Relaxed structures from a DFT study of these cases:
- (1-ethyl-1,4-cyclohexadiene)(ethylbenzene)ruthenium adsorbed on a full inhibitor layer of ethanol (bound by EtOH → C2H5O* + ½ H2; 6.7 per nm²) on bare TiN(100)
- the reaction [C2H5O]* + Ru(PhEt)(Et-chd) → [C2H5O]Ru(PhEt)* + Et-chd (Ru(PhEt)(Et-chd) = (1-ethyl-1,4-cyclohexadiene)(ethylbenzene)ruthenium) at a full inhibitor layer of ethanol (bound by EtOH → C2H5O* + ½ H2; 6.7 per nm²) on bare TiN(100)
- the reaction Ru(PhEt)(Et-chd) → Ru(PhEt)* + Et-chd* (Ru(PhEt)(Et-chd) = (1-ethyl-1,4-cyclohexadiene)(ethylbenzene)ruthenium) at a full inhibitor layer of ethanol (bound by EtOH → C2H5O* + ½ H2; 6.7 per nm²) on bare TiN(100)
- (1-ethyl-1,4-cyclohexadiene)(ethylbenzene)ruthenium adsorbed on a full inhibitor layer of ethanol (bound by EtOH → C2H5O* + ½ H2; 6.7 per nm²), less one molecule per cell, on bare TiN(100)
- the reaction [C2H5O]* + Ru(PhEt)(Et-chd) → [C2H5O]Ru(PhEt)* + Et-chd (Ru(PhEt)(Et-chd) = (1-ethyl-1,4-cyclohexadiene)(ethylbenzene)ruthenium) at a full inhibitor layer of ethanol (bound by EtOH → C2H5O* + ½ H2; 6.7 per nm²), less one molecule per cell, on bare TiN(100)
- the reaction Ru(PhEt)(Et-chd) → Ru(PhEt)* + Et-chd* (Ru(PhEt)(Et-chd) = (1-ethyl-1,4-cyclohexadiene)(ethylbenzene)ruthenium) at a full inhibitor layer of ethanol (bound by EtOH → C2H5O* + ½ H2; 6.7 per nm²), less one molecule per cell, on bare TiN(100)

They can include metastable forms and reference structures, such as a clean host or a free molecule. Learned potentials proposed many of the starting structures, and made any amorphous part.

A slab (C38H77N80O11RuTi80), relaxed in r2SCAN+rVV10 with the first 80 atoms held:
287
Lattice="13.3585 0 0 0 13.3585 0 0 0 30" pbc="T T F"
N 0 0 6
N 6.679 0 6
Ti 4.676 0.668 6
Ti 11.355 0.668 6
N 2.672 1.336 6
N 9.351 1.336 6
Ti 0.668 2.004 6
Ti 7.347 2.004 6
N 5.343 2.672 6
N 12.023 2.672 6
Ti 3.34 3.34 6
Ti 10.019 3.34 6
N 1.336 4.008 6
N 8.015 4.008 6
Ti 6.011 4.676 6
Ti 12.691 4.676 6
N 4.008 5.343 6
N 10.687 5.343 6
Ti 2.004 6.011 6
Ti 8.683 6.011 6
N 0 6.679 6
N 6.679 6.679 6
Ti 4.676 7.347 6
Ti 11.355 7.347 6
N 2.672 8.015 6
N 9.351 8.015 6
Ti 0.668 8.683 6
Ti 7.347 8.683 6
N 5.343 9.351 6
N 12.023 9.351 6
Ti 3.34 10.019 6
Ti 10.019 10.019 6
N 1.336 10.687 6
N 8.015 10.687 6
Ti 6.011 11.355 6
Ti 12.691 11.355 6
N 4.008 12.023 6
N 10.687 12.023 6
Ti 2.004 12.691 6
Ti 8.683 12.691 6
Ti 0 0 8.112
Ti 6.679 0 8.112
N 4.676 0.668 8.112
N 11.355 0.668 8.112
Ti 2.672 1.336 8.112
Ti 9.351 1.336 8.112
N 0.668 2.004 8.112
N 7.347 2.004 8.112
Ti 5.343 2.672 8.112
Ti 12.023 2.672 8.112
N 3.34 3.34 8.112
N 10.019 3.34 8.112
Ti 1.336 4.008 8.112
Ti 8.015 4.008 8.112
N 6.011 4.676 8.112
N 12.691 4.676 8.112
Ti 4.008 5.343 8.112
Ti 10.687 5.343 8.112
N 2.004 6.011 8.112
N 8.683 6.011 8.112
Ti 0 6.679 8.112
Ti 6.679 6.679 8.112
N 4.676 7.347 8.112
N 11.355 7.347 8.112
Ti 2.672 8.015 8.112
Ti 9.351 8.015 8.112
N 0.668 8.683 8.112
N 7.347 8.683 8.112
Ti 5.343 9.351 8.112
Ti 12.023 9.351 8.112
N 3.34 10.019 8.112
N 10.019 10.019 8.112
Ti 1.336 10.687 8.112
Ti 8.015 10.687 8.112
N 6.011 11.355 8.112
N 12.691 11.355 8.112
Ti 4.008 12.023 8.112
Ti 10.687 12.023 8.112
N 2.004 12.691 8.112
N 8.683 12.691 8.112
Ti 4.676 0.639 10.221
Ti 11.362 0.71 10.216
N 9.349 1.332 10.243
Ti 0.669 2.006 10.223
Ti 7.351 2.008 10.229
N 5.346 2.674 10.246
Ti 3.34 3.334 10.226
Ti 10.024 3.367 10.225
N 1.332 4.021 10.239
Ti 12.651 4.64 10.219
Ti 6.017 4.712 10.223
Ti 2.041 6.039 10.22
Ti 8.677 5.979 10.227
N 0.003 6.667 10.236
Ti 4.667 7.319 10.223
Ti 11.353 7.36 10.222
N 9.346 8.006 10.236
Ti 0.668 8.684 10.219
Ti 7.347 8.682 10.225
N 5.343 9.351 10.245
Ti 3.336 10.009 10.222
Ti 10.018 10.019 10.221
N 1.339 10.699 10.231
Ti 12.681 11.316 10.217
Ti 6.017 11.383 10.222
N 10.683 12.033 10.237
Ti 2.04 12.721 10.212
Ti 8.644 12.656 10.211
N 0.003 13.349 10.236
N 6.678 0.006 10.265
N 2.676 1.343 10.258
N 12.02 2.67 10.263
N 8.013 4.002 10.264
N 4.01 5.337 10.267
N 10.684 5.351 10.266
N 6.682 6.685 10.263
N 2.674 8.021 10.257
N 12.021 9.346 10.255
N 8.011 10.678 10.259
N 4.01 12.016 10.266
Ti 13.351 0.016 12.209
Ti 9.357 1.332 12.214
Ti 5.343 2.669 12.215
Ti 1.329 3.992 12.221
Ti 13.354 6.703 12.205
Ti 9.36 8.028 12.217
Ti 5.342 9.35 12.213
Ti 1.327 10.679 12.21
Ti 10.693 12.006 12.211
N 4.673 0.681 12.314
N 11.349 0.651 12.347
N 0.663 2.002 12.3
N 7.349 2 12.302
N 3.335 3.333 12.311
N 10.026 3.323 12.312
N 6.019 4.666 12.309
N 12.697 4.676 12.312
N 1.987 6.017 12.33
N 8.682 6.018 12.302
N 4.671 7.364 12.312
N 11.362 7.364 12.311
N 0.661 8.687 12.306
N 7.347 8.691 12.311
N 3.334 10.01 12.305
N 10.031 10.017 12.311
N 6.017 11.336 12.308
N 12.694 11.367 12.341
N 1.987 12.69 12.317
N 8.698 12.692 12.322
Ti 10.707 5.338 12.542
Ti 3.991 5.354 12.546
Ti 3.991 12.029 12.537
Ti 2.672 1.343 12.554
Ti 12.022 2.657 12.609
Ti 8.008 4.006 12.564
Ti 6.696 6.679 12.573
Ti 2.67 8.031 12.578
Ti 12.022 9.355 12.576
Ti 8.012 10.672 12.573
Ti 6.695 13.351 12.561
O 6.657 0.095 14.37
O 2.55 1.311 14.377
O 12.091 2.636 14.414
O 8.055 3.879 14.369
O 4.028 5.187 14.362
O 10.7 5.528 14.359
O 6.684 6.809 14.372
O 2.566 8.024 14.397
O 12.142 9.434 14.405
O 8.158 10.679 14.381
O 3.998 11.859 14.353
H 0.16 4.902 14.736
H 4.364 3.214 14.791
H 10.261 7.497 14.764
H 4.357 9.892 14.796
H 1.246 3.477 14.915
H 0.715 9.838 14.981
H 10.057 11.219 14.95
H 0.682 0.83 15.056
H 5.72 4.334 15.123
H 2.052 6.195 15.128
H 6.445 8.705 15.097
H 12.928 11.191 15.113
H 1.902 12.886 15.132
H 4.889 0.687 15.205
H 6.182 1.907 15.186
H 8.518 2.047 15.154
H 9.798 3.28 15.237
C 4.63 4.215 15.178
C 10.112 6.488 15.198
H 0.764 7.426 15.175
C 4.542 10.897 15.214
C 1.743 0.605 15.278
C 5.967 0.837 15.339
C 8.718 3.119 15.339
H 9.033 6.299 15.25
C 1.847 7.251 15.324
H 5.046 7.612 15.279
C 6.141 7.674 15.336
C 13.034 10.102 15.254
H 5.629 11.048 15.276
C 9.015 11.264 15.322
C 0.432 4.059 15.372
H 8.74 12.32 15.439
C 12.572 3.19 15.608
H 11.774 3.794 16.059
H 12.801 2.382 16.314
H 0.812 4.462 16.315
H 12.547 0.134 16.536
H 10.258 1.107 16.485
H 11.834 6.591 16.485
H 9.24 9.491 16.52
H 2.817 10.81 16.498
C 4.148 4.317 16.612
C 10.752 6.459 16.573
C 8.927 10.53 16.646
C 3.894 10.973 16.583
C 6.411 0.424 16.728
C 2.072 0.996 16.705
C 8.248 3.502 16.73
H 3.066 4.191 16.665
C 6.628 7.313 16.726
C 2.24 7.596 16.746
C 12.774 9.742 16.702
H 7.478 0.611 16.85
H 7.706 7.462 16.813
H 12.86 8.665 16.85
H 3.126 0.8 16.908
H 1.883 2.058 16.87
H 7.183 3.296 16.856
H 8.408 4.569 16.897
H 6.408 6.268 16.948
H 3.307 7.416 16.89
H 6.236 12.717 16.886
H 4.403 5.288 17.039
H 2.032 8.642 16.971
H 11.771 10.055 16.997
H 7.899 10.54 17.015
H 4.06 11.951 17.036
H 10.563 5.506 17.071
H 4.612 3.537 17.222
H 10.359 7.261 17.202
H 4.306 10.206 17.244
C 10.582 0.528 17.342
H 1.468 0.426 17.415
H 0.137 10.239 17.353
H 9.568 11.005 17.392
C 11.876 13.35 17.375
H 5.869 0.987 17.493
H 8.804 2.947 17.489
H 1.687 6.972 17.454
H 6.137 7.941 17.474
H 12.979 4.047 18.198
C 9.74 0.374 18.476
H 8.764 0.839 18.493
C 12.317 12.654 18.538
H 13.336 12.289 18.591
H 10.551 3.807 18.676
H 0.923 2.112 19.093
C 12.744 3.769 19.226
Ru 11.594 1.244 19.26
C 11.288 3.382 19.351
C 0.01 2.436 19.58
H 12.151 9.694 19.563
C 11.43 12.363 19.615
C 10.138 12.918 19.575
H 13.054 4.609 19.873
H 8.779 2.762 20.11
H 10.55 9.833 20.288
H 9.455 12.756 20.402
C 11.614 10.013 20.458
C 10.864 2.797 20.573
C 12.956 1.851 20.803
C 11.874 11.493 20.752
H 12.94 11.653 20.932
C 9.422 2.824 20.994
H 9.254 4.98 21.161
H 0.189 1.066 21.264
H 11.938 9.387 21.29
H 9.2 1.946 21.611
C 11.945 2.62 21.625
H 11.348 11.791 21.663
C 9.089 4.095 21.779
H 12.323 3.56 22.065
H 8.048 4.097 22.107
H 11.567 2.002 22.444
H 9.72 4.185 22.666
